Relaxed structures: P4/nmm LaOBr(001) on P63/mmc InSe(0001)

5 cells of LaOBr(001) on 6 of InSe(0001), with [100] along [11-20]; the film is strained by +1.0% and −2.8% in the plane and +1.7% along its normal. The learned potential PET-MAD placed the film on the substrate, for up to three pairs of terminations. DFT then relaxed up to 6 Å on each side of the interface, with the rest of the substrate held and the rest of the film rigid, and the same atoms of each slab alone.

The interface (30 Br, 36 In, 30 La, 30 O and 36 Se atoms), relaxed in r2SCAN+rVV10:
162
Lattice="4.0256 0 0 0 20.9178 0 0 0 60.48" pbc="T T F"
Se 0.006 2.33 7.124
Se 2.019 5.816 7.124
Se 0.006 9.303 7.124
Se 2.019 12.789 7.124
Se 0.006 16.275 7.124
Se 2.019 19.762 7.124
In 2.019 1.17 8.394
In 0.006 4.656 8.394
In 2.019 8.142 8.394
In 0.006 11.629 8.394
In 2.019 15.115 8.394
In 0.006 18.601 8.394
In 2.013 1.162 11.192
In 0 4.648 11.192
In 2.013 8.135 11.192
In 0 11.621 11.192
In 2.013 15.107 11.192
In 0 18.594 11.192
Se 0 2.324 12.459
Se 2.013 5.811 12.459
Se 0 9.297 12.459
Se 2.013 12.783 12.459
Se 0 16.269 12.459
Se 2.013 19.756 12.459
Se 2.013 1.162 15.588
Se 0 4.648 15.588
Se 2.013 8.135 15.588
Se 0 11.621 15.588
Se 2.013 15.107 15.588
Se 0 18.594 15.588
In 0 2.324 16.856
In 2.013 5.811 16.856
In 0 9.297 16.856
In 2.013 12.783 16.856
In 0 16.269 16.856
In 2.013 19.756 16.856
In 0 2.324 19.647
In 2.013 5.811 19.647
In 0 9.297 19.647
In 2.013 12.783 19.647
In 0 16.269 19.647
In 2.013 19.756 19.647
Se 2.013 1.162 20.915
Se 0 4.648 20.915
Se 2.013 8.135 20.915
Se 0 11.621 20.915
Se 2.013 15.107 20.915
Se 0 18.594 20.915
Se 0 2.324 24.044
Se 2.013 5.811 24.044
Se 0 9.297 24.044
Se 2.013 12.783 24.044
Se 0 16.269 24.044
Se 2.013 19.756 24.044
In 2.011 1.165 25.321
In 0.002 4.649 25.301
In 2.01 8.137 25.293
In 0.002 11.619 25.293
In 2.011 15.109 25.312
In 0.001 18.593 25.322
In 1.993 1.173 28.125
In 0.016 4.655 28.077
In 1.987 8.149 28.058
In 0.016 11.605 28.06
In 1.996 15.098 28.105
In 0.006 18.582 28.129
Se 2.034 5.833 29.316
Se 3.993 9.289 29.327
Se 2.035 12.75 29.324
Se 4.002 2.353 29.385
Se 4.004 16.244 29.393
Se 2.023 19.76 29.392
Br 1.268 1.007 32.678
Br 1.194 5.177 32.727
Br 1.3 9.388 32.712
Br 1.2 13.597 32.716
Br 1.257 17.756 32.676
La 3.253 3.103 34.279
La 3.257 7.293 34.295
La 3.258 11.48 34.293
La 3.253 15.667 34.275
La 3.259 19.844 34.264
O 3.259 1.013 35.477
O 1.241 3.101 35.502
O 3.25 5.198 35.492
O 1.244 7.293 35.509
O 3.263 9.387 35.496
O 1.245 11.48 35.508
O 3.251 13.574 35.489
O 1.241 15.669 35.5
O 3.257 17.757 35.476
O 1.246 19.844 35.49
La 1.244 1.012 36.699
La 1.241 5.194 36.708
La 1.247 9.387 36.715
La 1.241 13.578 36.706
La 1.244 17.757 36.697
Br 3.256 3.11 38.22
Br 3.256 7.294 38.22
Br 3.256 11.477 38.22
Br 3.256 15.661 38.22
Br 3.256 19.845 38.22
Br 1.243 1.019 40.297
Br 1.243 5.202 40.297
Br 1.243 9.386 40.297
Br 1.243 13.569 40.297
Br 1.243 17.753 40.297
La 3.256 3.111 41.809
La 3.256 7.294 41.809
La 3.256 11.478 41.809
La 3.256 15.662 41.809
La 3.256 19.845 41.809
O 3.256 1.019 43.019
O 1.243 3.111 43.028
O 3.256 5.203 43.019
O 1.243 7.294 43.028
O 3.256 9.386 43.019
O 1.243 11.478 43.028
O 3.256 13.57 43.019
O 1.243 15.662 43.028
O 3.256 17.753 43.019
O 1.243 19.845 43.028
La 1.243 1.019 44.237
La 1.243 5.202 44.237
La 1.243 9.386 44.237
La 1.243 13.569 44.237
La 1.243 17.753 44.237
Br 3.256 3.11 45.75
Br 3.256 7.294 45.75
Br 3.256 11.477 45.75
Br 3.256 15.661 45.75
Br 3.256 19.845 45.75
Br 1.243 1.019 47.827
Br 1.243 5.202 47.827
Br 1.243 9.386 47.827
Br 1.243 13.569 47.827
Br 1.243 17.753 47.827
La 3.257 3.113 49.333
La 3.257 7.297 49.333
La 3.257 11.48 49.333
La 3.257 15.664 49.333
La 3.257 19.848 49.333
O 3.26 1.02 50.549
O 3.26 5.203 50.549
O 3.26 9.387 50.549
O 3.26 13.57 50.549
O 3.26 17.754 50.549
O 1.249 3.113 50.558
O 1.249 7.296 50.558
O 1.249 11.48 50.558
O 1.249 15.664 50.558
O 1.249 19.847 50.558
La 1.245 1.019 51.768
La 1.245 5.202 51.768
La 1.245 9.386 51.768
La 1.245 13.569 51.768
La 1.245 17.753 51.768
Br 3.253 3.113 53.369
Br 3.253 7.296 53.369
Br 3.253 11.48 53.369
Br 3.253 15.663 53.369
Br 3.253 19.847 53.369

The strained slab of P4/nmm LaOBr(001) alone (30 Br, 30 La and 30 O atoms), relaxed in r2SCAN+rVV10:
90
Lattice="4.0256 0 0 0 20.9178 0 0 0 34.56" pbc="T T F"
Br 1.242 1.019 6.938
Br 1.242 5.203 6.938
Br 1.242 9.386 6.938
Br 1.241 13.57 6.938
Br 1.242 17.754 6.939
La 3.254 3.111 8.539
La 3.254 7.294 8.539
La 3.255 11.478 8.539
La 3.254 15.661 8.539
La 3.254 19.845 8.539
O 3.255 1.02 9.742
O 3.255 5.203 9.742
O 3.255 9.386 9.742
O 3.255 13.57 9.743
O 3.255 17.754 9.742
O 1.242 3.11 9.758
O 1.242 7.294 9.758
O 1.242 11.478 9.758
O 1.242 15.661 9.758
O 1.242 19.845 9.759
La 1.242 1.019 10.963
La 1.242 5.203 10.963
La 1.242 9.386 10.963
La 1.242 13.57 10.963
La 1.242 17.754 10.963
Br 3.255 3.11 12.478
Br 3.255 7.294 12.478
Br 3.255 11.477 12.478
Br 3.255 15.661 12.478
Br 3.255 19.844 12.478
Br 1.242 1.018 14.555
Br 1.242 5.202 14.555
Br 1.242 9.386 14.555
Br 1.242 13.569 14.555
Br 1.242 17.753 14.555
La 3.255 3.111 16.068
La 3.255 7.294 16.068
La 3.255 11.478 16.068
La 3.255 15.661 16.068
La 3.255 19.845 16.068
O 3.255 1.019 17.277
O 1.242 3.111 17.287
O 3.255 5.202 17.277
O 1.242 7.294 17.287
O 3.255 9.386 17.277
O 1.242 11.478 17.287
O 3.255 13.569 17.277
O 1.242 15.661 17.287
O 3.255 17.753 17.277
O 1.242 19.845 17.287
La 1.242 1.019 18.496
La 1.242 5.202 18.496
La 1.242 9.386 18.496
La 1.242 13.569 18.496
La 1.242 17.753 18.496
Br 3.255 3.11 20.008
Br 3.255 7.294 20.008
Br 3.255 11.477 20.008
Br 3.255 15.661 20.008
Br 3.255 19.844 20.008
Br 1.242 1.018 22.085
Br 1.242 5.202 22.085
Br 1.242 9.386 22.085
Br 1.242 13.569 22.085
Br 1.242 17.753 22.085
La 3.256 3.113 23.591
La 3.256 7.297 23.591
La 3.256 11.48 23.591
La 3.256 15.664 23.591
La 3.256 19.847 23.591
O 3.258 1.019 24.807
O 1.248 3.112 24.817
O 3.258 5.203 24.807
O 1.248 7.296 24.817
O 3.258 9.386 24.807
O 1.248 11.48 24.817
O 3.259 13.57 24.807
O 1.248 15.663 24.817
O 3.259 17.753 24.807
O 1.248 19.847 24.817
La 1.244 1.018 26.026
La 1.244 5.202 26.026
La 1.244 9.386 26.026
La 1.244 13.569 26.026
La 1.244 17.753 26.026
Br 3.252 3.112 27.628
Br 3.252 7.296 27.628
Br 3.252 11.479 27.628
Br 3.252 15.663 27.628
Br 3.252 19.847 27.628
